Relaxed structures: I4/mmm In(101) on P63mc GaN(0001)B

4 cells of In(101) on 4 of GaN(0001)B, with [1-1-1] along [11-20]; the film is strained by −3.8% and −4.4% in the plane and +6.3% along its normal. The learned potential PET-MAD placed the film on the substrate, for up to three pairs of terminations. DFT then relaxed up to 6 Å on each side of the interface, with the rest of the substrate held and the rest of the film rigid, and the same atoms of each slab alone.

The interface (Ga36In20N36), relaxed in r2SCAN+rVV10:
92
Lattice="6.3647 0 0 3.1824 5.512 0 0 0 50.4" pbc="T T F"
N 3.184 5.51 7.062
Ga 1.424 0.818 8.163
Ga 4.944 0.817 8.164
Ga 3.183 3.868 8.161
N 3.182 1.832 8.59
Ga 6.364 3.672 8.761
N 6.365 1.86 9.042
N 4.795 4.577 9.042
N 7.934 4.577 9.041
Ga 3.182 1.835 10.735
Ga 6.365 1.818 10.969
Ga 4.758 4.6 10.969
Ga 7.971 4.6 10.968
N 1.62 0.933 11.53
N 4.744 0.933 11.53
N 3.182 3.638 11.53
N 6.364 3.672 11.57
Ga 1.591 0.919 13.493
Ga 4.774 0.919 13.493
Ga 3.182 3.675 13.493
Ga 6.365 3.675 13.493
N 3.182 1.837 14.132
N 6.365 1.837 14.132
N 4.774 4.593 14.132
N 7.956 4.593 14.132
Ga 3.182 1.837 16.085
Ga 6.365 1.837 16.085
Ga 4.774 4.593 16.085
Ga 7.956 4.593 16.085
N 1.591 0.919 16.724
N 4.774 0.919 16.724
N 3.182 3.675 16.724
N 6.365 3.675 16.724
Ga 1.591 0.919 18.676
Ga 4.774 0.919 18.676
Ga 3.182 3.675 18.676
Ga 6.365 3.675 18.676
N 3.182 1.837 19.315
N 6.365 1.837 19.315
N 4.774 4.593 19.315
N 7.956 4.593 19.315
Ga 3.182 1.837 21.267
Ga 6.365 1.837 21.267
Ga 4.774 4.593 21.267
Ga 7.956 4.593 21.267
N 1.591 0.919 21.906
N 4.774 0.919 21.906
N 3.182 3.675 21.906
N 6.365 3.675 21.906
Ga 1.591 0.919 23.859
Ga 4.774 0.919 23.859
Ga 3.182 3.675 23.859
Ga 6.365 3.675 23.859
N 3.182 1.837 24.498
N 6.365 1.837 24.498
N 4.774 4.593 24.498
N 7.956 4.593 24.498
Ga 3.176 1.835 26.449
Ga 6.368 1.835 26.449
Ga 4.772 4.599 26.449
Ga 7.954 4.593 26.439
N 1.589 0.919 27.076
N 4.772 0.914 27.076
N 3.177 3.677 27.075
N 6.367 3.677 27.076
Ga 1.589 0.919 29.038
Ga 4.77 0.905 29.032
Ga 3.168 3.682 29.032
Ga 6.375 3.683 29.033
N 3.179 1.837 29.647
N 6.364 1.837 29.647
N 4.771 4.596 29.647
In 3.18 1.84 31.911
In 6.361 1.841 31.906
In 4.771 4.594 31.906
In 7.953 4.597 32.237
In 3.169 1.851 35.012
In 6.355 1.858 34.988
In 4.768 4.606 34.987
In 7.958 4.616 35.199
In 1.776 1.078 37.883
In 4.958 1.078 37.883
In 3.367 3.834 37.883
In 6.549 3.834 37.883
In 0.208 0.166 40.705
In 3.391 0.166 40.705
In 1.799 2.922 40.705
In 4.982 2.922 40.705
In 3.412 2.019 43.528
In 6.594 2.019 43.528
In 5.003 4.775 43.528
In 8.185 4.775 43.528

The strained slab of I4/mmm In(101) alone (In20), relaxed in r2SCAN+rVV10:
20
Lattice="6.3647 0 0 3.1824 5.512 0 0 0 25.6" pbc="T T F"
In 3.144 0.166 7.215
In 6.326 0.166 7.215
In 4.735 2.922 7.215
In 7.918 2.922 7.215
In 3.137 1.996 10.005
In 6.319 1.996 10.005
In 4.728 4.752 10.005
In 7.91 4.752 10.005
In 1.586 1.101 12.799
In 4.769 1.101 12.799
In 3.177 3.857 12.799
In 6.36 3.857 12.799
In 3.201 0.189 15.621
In 6.383 0.189 15.621
In 4.792 2.945 15.621
In 7.975 2.945 15.621
In 3.222 2.042 18.444
In 6.404 2.042 18.444
In 4.813 4.798 18.444
In 7.995 4.798 18.444

The interface (Ga36In20N36), relaxed in r2SCAN+rVV10:
92
Lattice="6.3647 0 0 3.1824 5.512 0 0 0 50.4" pbc="T T F"
Ga 3.228 1.865 7.388
Ga 6.317 1.863 7.39
Ga 4.772 4.534 7.389
N 1.591 0.916 7.665
N 4.772 0.914 7.685
N 3.172 3.68 7.682
N 6.371 3.676 7.683
Ga 4.773 0.88 9.616
Ga 3.151 3.691 9.616
Ga 6.397 3.692 9.615
Ga 1.591 0.917 9.739
N 3.186 1.838 10.284
N 6.36 1.838 10.284
N 4.773 4.587 10.284
N 7.956 4.591 10.308
Ga 3.182 1.837 12.238
Ga 6.365 1.837 12.238
Ga 4.774 4.593 12.238
Ga 7.956 4.593 12.238
N 1.591 0.919 12.877
N 4.774 0.919 12.877
N 3.182 3.675 12.877
N 6.365 3.675 12.877
Ga 1.591 0.919 14.83
Ga 4.774 0.919 14.83
Ga 3.182 3.675 14.83
Ga 6.365 3.675 14.83
N 3.182 1.837 15.469
N 6.365 1.837 15.469
N 4.774 4.593 15.469
N 7.956 4.593 15.469
Ga 3.182 1.837 17.421
Ga 6.365 1.837 17.421
Ga 4.774 4.593 17.421
Ga 7.956 4.593 17.421
N 1.591 0.919 18.06
N 4.774 0.919 18.06
N 3.182 3.675 18.06
N 6.365 3.675 18.06
Ga 1.591 0.919 20.012
Ga 4.774 0.919 20.012
Ga 3.182 3.675 20.012
Ga 6.365 3.675 20.012
N 3.182 1.837 20.651
N 6.365 1.837 20.651
N 4.774 4.593 20.651
N 7.956 4.593 20.651
Ga 3.182 1.837 22.604
Ga 6.365 1.837 22.604
Ga 4.774 4.593 22.604
Ga 7.956 4.593 22.604
N 1.591 0.919 23.243
N 4.774 0.919 23.243
N 3.182 3.675 23.243
N 6.365 3.675 23.243
Ga 1.594 0.924 25.194
Ga 4.772 0.924 25.195
Ga 3.183 3.676 25.191
Ga 6.366 3.674 25.189
N 3.183 1.845 25.834
N 6.366 1.839 25.821
N 4.775 4.595 25.821
N 7.957 4.595 25.822
Ga 3.184 1.84 27.797
Ga 6.367 1.841 27.777
Ga 4.795 4.602 27.768
Ga 7.939 4.602 27.769
N 1.597 0.925 28.395
N 4.772 0.925 28.394
N 3.184 3.691 28.417
N 6.367 3.671 28.413
Ga 3.196 3.921 30.339
In 1.482 0.759 30.597
In 4.88 0.782 30.598
In 6.372 3.623 30.655
In 3.159 2.245 32.35
In 6.345 3.933 33.738
In 4.778 1.101 34.612
In 1.52 1.231 34.639
In 3.27 4.026 34.662
In 3.213 0.355 37.35
In 6.395 0.355 37.35
In 4.804 3.111 37.35
In 7.987 3.111 37.35
In 3.237 2.199 40.173
In 6.419 2.199 40.173
In 4.828 4.955 40.173
In 8.01 4.955 40.173
In 1.666 1.296 42.995
In 4.849 1.296 42.995
In 3.258 4.052 42.995
In 6.44 4.052 42.995
